Relaxed structures: Im-3m Mo(100) on Fm-3m Cu(100)

5 cells of Mo(100) on 8 of Cu(100), with [012] along [001]; the film is strained by +1.4% and +1.4% in the plane and −0.8% along its normal. The learned potential PET-MAD placed the film on the substrate, for up to three pairs of terminations. DFT then relaxed up to 6 Å on each side of the interface, with the rest of the substrate held and the rest of the film rigid, and the same atoms of each slab alone.

The interface (Cu56Mo40), relaxed in r2SCAN+rVV10:
96
Lattice="5.0479 5.0479 0 -5.0479 5.0479 0 0 0 38.4" pbc="T T F"
Cu 0 2.523 7.598
Cu -2.524 5.047 7.598
Cu 0 5.047 7.598
Cu 2.524 5.047 7.598
Cu -2.524 7.571 7.598
Cu 0 7.571 7.598
Cu 2.524 7.571 7.598
Cu 0 10.095 7.598
Cu 1.261 1.261 9.316
Cu -1.263 3.784 9.316
Cu 1.261 3.784 9.316
Cu 3.785 3.785 9.316
Cu -1.263 6.308 9.316
Cu 1.261 6.308 9.316
Cu 3.785 6.308 9.316
Cu 1.261 8.832 9.316
Cu 0.001 0.001 11.094
Cu -2.523 2.525 11.094
Cu 0.001 2.525 11.094
Cu 2.525 2.525 11.094
Cu -2.523 5.049 11.094
Cu 0.001 5.049 11.094
Cu 2.525 5.049 11.094
Cu 0.001 7.573 11.094
Cu -1.262 1.262 12.848
Cu 1.262 1.262 12.848
Cu -3.786 3.786 12.848
Cu -1.262 3.786 12.848
Cu 1.262 3.786 12.848
Cu 3.786 3.786 12.848
Cu -1.262 6.31 12.848
Cu 1.262 6.31 12.848
Cu -0.001 2.524 14.616
Cu -2.524 5.047 14.603
Cu 2.524 5.048 14.602
Cu -0.01 5.075 14.612
Cu -2.496 7.582 14.612
Cu 0.001 7.572 14.621
Cu 2.496 7.561 14.612
Cu 0.01 10.068 14.612
Cu -1.309 3.808 16.323
Cu 1.285 3.833 16.322
Cu -3.739 6.287 16.321
Cu 3.762 6.263 16.323
Cu 1.205 6.33 16.46
Cu -1.241 6.367 16.457
Cu -1.205 8.814 16.458
Cu 1.243 8.775 16.459
Cu 0.002 2.525 17.84
Cu -2.525 5.049 18.055
Cu 2.522 5.046 18.059
Cu 2.429 2.626 18.224
Cu -0.104 4.951 18.227
Cu -4.947 5.146 18.223
Cu 2.625 7.466 18.233
Cu 0.002 7.574 18.484
Mo -3.206 3.798 20.216
Mo 3.785 4.367 20.218
Mo 1.265 5.736 20.217
Mo -1.841 6.307 20.215
Mo 0.003 2.53 20.274
Mo 0.001 7.577 21.631
Mo 1.981 3.479 21.666
Mo -0.946 4.508 21.667
Mo -4.098 5.599 21.667
Mo 3.07 6.628 21.664
Mo 0.002 2.529 23.302
Mo -3.042 3.555 23.262
Mo 4.024 4.534 23.263
Mo 1.028 5.572 23.263
Mo -2.002 6.551 23.262
Mo 2.022 3.53 24.763
Mo -0.998 4.55 24.763
Mo -4.046 5.557 24.763
Mo 3.029 6.577 24.763
Mo 0.002 7.577 24.775
Mo 0.002 2.53 26.372
Mo -3.027 3.539 26.372
Mo 4.04 4.549 26.372
Mo 1.011 5.558 26.372
Mo -2.018 6.568 26.372
Mo 2.022 3.541 27.888
Mo -1.006 4.551 27.888
Mo -4.035 5.56 27.888
Mo 3.032 6.57 27.888
Mo 0.003 7.58 27.888
Mo 0.004 2.53 29.535
Mo -3.025 3.54 29.535
Mo 4.042 4.55 29.535
Mo 1.014 5.559 29.535
Mo -2.015 6.569 29.535
Mo 2.031 3.544 30.855
Mo -0.998 4.553 30.855
Mo -4.026 5.563 30.855
Mo 3.041 6.573 30.855
Mo 0.012 7.582 30.855

The strained slab of Im-3m Mo(100) alone (Mo40), relaxed in r2SCAN+rVV10:
40
Lattice="5.0479 5.0479 0 -5.0479 5.0479 0 0 0 24" pbc="T T F"
Mo 0.005 2.534 6.722
Mo -3.024 3.543 6.722
Mo 4.043 4.553 6.722
Mo 1.015 5.562 6.722
Mo -2.014 6.572 6.722
Mo 2.02 3.542 8.036
Mo -1.009 4.552 8.036
Mo -4.037 5.561 8.036
Mo 3.029 6.571 8.036
Mo 0.001 7.58 8.036
Mo 0 2.532 9.702
Mo -3.028 3.541 9.702
Mo 4.039 4.551 9.702
Mo 1.01 5.56 9.702
Mo -2.019 6.57 9.702
Mo 2.019 3.542 11.177
Mo -1.009 4.552 11.177
Mo -4.038 5.561 11.177
Mo 3.029 6.571 11.177
Mo 0 7.58 11.177
Mo 0 2.533 12.793
Mo -3.029 3.542 12.793
Mo 4.038 4.552 12.793
Mo 1.009 5.561 12.793
Mo -2.019 6.571 12.793
Mo 2.02 3.544 14.309
Mo -1.008 4.554 14.309
Mo -4.037 5.564 14.309
Mo 3.03 6.573 14.309
Mo 0.001 7.583 14.309
Mo 0.002 2.534 15.956
Mo -3.027 3.543 15.956
Mo 4.04 4.553 15.956
Mo 1.012 5.562 15.956
Mo -2.017 6.572 15.956
Mo 2.029 3.547 17.276
Mo -1 4.557 17.276
Mo -4.028 5.566 17.276
Mo 3.039 6.576 17.276
Mo 0.01 7.585 17.276
